Relaxed structures from a DFT study of these cases, among others:
- the reaction Al(NMe2)* + F* + HNMe2(g) → Al(NMe2)2* + HF(g) at a top Al atom (originally bonded to 3 O and 3 F) on fluorinated α-Al2O3(0001), with 15.3 F per nm²
- the reaction Al(NMe2)2* + F* → Al vacancy + AlF(NMe2)2(g) at a top Al atom (originally bonded to 3 O and 3 F) on fluorinated α-Al2O3(0001), with 15.3 F per nm²
- the reaction Al* + 3 F* → Al vacancy + AlF3(g) at a top Al atom (originally bonded to 3 O and 3 F) on fluorinated α-Al2O3(0001), with 15.3 F per nm²
- the reaction Al* + 3 F* + 2 HNMe2(g) → Al vacancy + AlF(NMe2)2(g) + 2 HF(g) at a top Al atom (originally bonded to 3 O and 3 F) on fluorinated α-Al2O3(0001), with 15.3 F per nm²
- gaseous AlF(NMe2)2
- the reaction Al(NMe2)* + F* + Ga(NMe2)3(g) → Al(NMe2)2* + GaF(NMe2)2(g) at a top Al atom (originally bonded to 3 O and 3 F) on fluorinated α-Al2O3(0001), with 15.3 F per nm²
- the reaction Al* + 3 F* + 2 Ga(NMe2)3(g) → Al vacancy + AlF(NMe2)2(g) + 2 GaF(NMe2)2(g) at a top Al atom (originally bonded to 3 O and 3 F) on fluorinated α-Al2O3(0001), with 15.3 F per nm²
- a top Al atom (originally bonded to 3 O and 3 F) carrying 1 NMe2 (the surface has 1 F fewer) on fluorinated α-Al2O3(0001), with 15.3 F per nm²

They can include metastable forms and reference structures, such as a clean host or a free molecule. Learned potentials proposed many of the starting structures, and made any amorphous part.

A molecule (Al2C8F2H24N4), relaxed in r2SCAN+rVV10:
40
Al2C8F2H24N4
Al -1.191 -0.16 1.065
F -2.72 0.316 1.524
N -0.151 1.438 0.665
C 1.17 1.533 1.314
C -0.914 2.677 0.951
H 1.763 0.639 1.124
H 1.06 1.641 2.397
H 1.726 2.394 0.932
H -1.896 2.636 0.483
H -0.383 3.55 0.562
H -1.051 2.8 2.03
N -0.452 -1.374 2.145
C -1.165 -1.877 3.304
C 0.85 -1.981 2.029
H -2.149 -1.413 3.384
H -0.618 -1.673 4.237
H -1.309 -2.967 3.249
H 1.393 -1.606 1.158
H 1.479 -1.783 2.911
H 0.787 -3.076 1.921
Al -0.144 1.014 -1.237
F -1.107 2.125 -2.02
N 1.439 0.748 -2.017
C 1.806 1.456 -3.229
C 2.492 -0.142 -1.593
H 2.008 0.762 -4.058
H 2.715 2.059 -3.086
H 1.004 2.127 -3.541
H 2.722 -0.903 -2.356
H 2.223 -0.678 -0.679
H 3.43 0.397 -1.387
N -1.226 -0.557 -0.841
C -0.653 -1.855 -1.243
C -2.593 -0.442 -1.405
H -0.594 -1.93 -2.333
H -1.268 -2.68 -0.868
H 0.352 -1.978 -0.843
H -3.229 -1.248 -1.029
H -2.561 -0.5 -2.497
H -3.042 0.509 -1.125
